Relaxed structures from a DFT study of the gas-phase ligand exchange Rh(CH2CHCH2)3 + SiH2I2 → Rh(CH2CHCH2)2I + SiH2ICH2CHCH2

They can include metastable forms and fragments. Learned potentials proposed many of the starting structures.

A free molecule (3 C, 7 H, 1 I and 1 Si atoms, singlet), relaxed in ωB97X-D3(BJ):
12
pbc="F F F"
C -0.937 1.733 0.606
H -0.855 2.824 0.612
H -1.428 1.264 1.466
C -0.466 1.006 -0.41
H 0.023 1.521 -1.247
C -0.487 -0.497 -0.481
H -0.664 -0.855 -1.507
H -1.27 -0.923 0.166
Si 1.17 -1.137 0.107
H 2.277 -0.54 -0.676
H 1.357 -0.847 1.547
I 1.28 -3.548 -0.182

The products' complex (9 C, 17 H, 2 I, 1 Rh and 1 Si atoms, singlet), relaxed in ωB97X-D3(BJ):
30
pbc="F F F"
Rh 0.295 -0.402 -0.815
C 1.038 -0.445 1.378
H 0.963 -1.496 1.672
H 2.036 -0.007 1.322
C -0.06 0.375 1.407
H 0.14 1.447 1.328
C -1.411 0.015 1.953
H -2.221 0.432 1.332
H -1.552 -1.077 1.968
C 0.727 -1.098 -2.783
H 0.251 -2.079 -2.865
H 0.546 -0.42 -3.623
C 1.954 -0.96 -2.078
H 2.626 -0.126 -2.304
C 2.139 -1.685 -0.895
H 3.002 -1.451 -0.267
H 1.701 -2.678 -0.772
C -1.528 0.52 -1.694
H -2.495 0.287 -1.243
H -1.421 0.239 -2.742
C -0.727 1.502 -1.101
H -1.104 1.994 -0.201
C 0.66 1.617 -1.429
H 0.961 1.576 -2.48
H 1.271 2.285 -0.813
I -1.439 3.096 3.621
Si -1.64 0.67 3.688
H -2.987 0.353 4.214
H -0.591 0.167 4.605
I -1.132 -2.65 -0.382
